Relaxed crystal structures

Zr3Se4 (P63/m), relaxed in r2SCAN:
{"group": "P6_3/m", "cell": {"a": 10.463, "c": 3.766}, "sites": [["Zr", "6h", 0.4879, 0.1317, 0.25], ["Se", "2c", "1/3", "2/3", 0.25], ["Se", "6h", 0.3528, 0.3021, 0.25]]}

Zr3AsSe3 (P63/m), relaxed in r2SCAN:
{"group": "P6_3/m", "cell": {"a": 10.531, "c": 3.774}, "sites": [["Zr", "6h", 0.4889, 0.1365, 0.25], ["As", "2c", "1/3", "2/3", 0.25], ["Se", "6h", 0.3559, 0.3053, 0.25]]}

Zr3TeSe3 (P63/m), relaxed in r2SCAN:
{"group": "P6_3/m", "cell": {"a": 10.641, "c": 3.885}, "sites": [["Zr", "6h", 0.4792, 0.1201, 0.25], ["Te", "2c", "1/3", "2/3", 0.25], ["Se", "6h", 0.3556, 0.3011, 0.25]]}

GeNb3Se3 (P63/m), relaxed in PBEsol:
{"group": "P6_3/m", "cell": {"a": 10.026, "c": 3.435}, "sites": [["Nb", "6h", 0.49, 0.1199, 0.25], ["Ge", "2c", "1/3", "2/3", 0.25], ["Se", "6h", 0.3477, 0.2874, 0.25]]}

Ta3AsSe3 (P63/m), relaxed in PBEsol:
{"group": "P6_3/m", "cell": {"a": 9.951, "c": 3.41}, "sites": [["Ta", "6h", 0.4936, 0.1175, 0.25], ["As", "2c", "1/3", "2/3", 0.25], ["Se", "6h", 0.3396, 0.2806, 0.25]]}

Ti3AsSe3 (P63/m), relaxed in r2SCAN:
{"group": "P6_3/m", "cell": {"a": 9.951, "c": 3.592}, "sites": [["Ti", "6h", 0.4909, 0.1354, 0.25], ["As", "2c", "1/3", "2/3", 0.25], ["Se", "6h", 0.3544, 0.3061, 0.25]]}

Hf3AsSe3 (P63/m), relaxed in PBEsol:
{"group": "P6_3/m", "cell": {"a": 10.293, "c": 3.666}, "sites": [["Hf", "6h", 0.4891, 0.1321, 0.25], ["As", "2c", "1/3", "2/3", 0.25], ["Se", "6h", 0.3522, 0.2987, 0.25]]}

Hf3AsSe3 (P63/m), relaxed in r2SCAN:
{"group": "P6_3/m", "cell": {"a": 10.366, "c": 3.732}, "sites": [["Hf", "6h", 0.4897, 0.1351, 0.25], ["As", "2c", "1/3", "2/3", 0.25], ["Se", "6h", 0.353, 0.3025, 0.25]]}

Zr3AsSe3 (P3m1), relaxed in r2SCAN:
{"group": "P3m1", "cell": {"a": 3.781, "c": 13.131}, "sites": [["Se", "1a", 0, 0, 0], ["Zr", "1b", "1/3", "2/3", 0.1206], ["As", "1c", "2/3", "1/3", 0.2421], ["Zr", "1a", 0, 0, 0.358], ["Se", "1b", "1/3", "2/3", 0.4954], ["Zr", "1a", 0, 0, 0.6295], ["Se", "1c", "2/3", "1/3", 0.7472]]}

Zr3AsSe3 (Pm-3m), relaxed in r2SCAN:
{"group": "Pm-3m", "cell": {"a": 5.409}, "sites": [["Zr", "3c", 0, 0.5, 0.5], ["As", "1b", 0.5, 0.5, 0.5], ["Se", "3d", 0.5, 0, 0]]}

Zr3AsSe3 (Cm), relaxed in r2SCAN:
{"group": "Im", "cell": {"a": 6.6, "b": 3.788, "c": 12.934, "beta": 89.39}, "sites": [["Zr", "2a", 0, 0, 0], ["Zr", "2a", 0.9971, 0, 0.2544], ["Zr", "2a", 0.0133, 0, 0.7563], ["As", "2a", 0.3307, 0, 0.381], ["Se", "2a", 0.6784, 0, 0.6267], ["Se", "2a", 0.3428, 0, 0.8822], ["Se", "2a", 0.6695, 0, 0.1268]]}
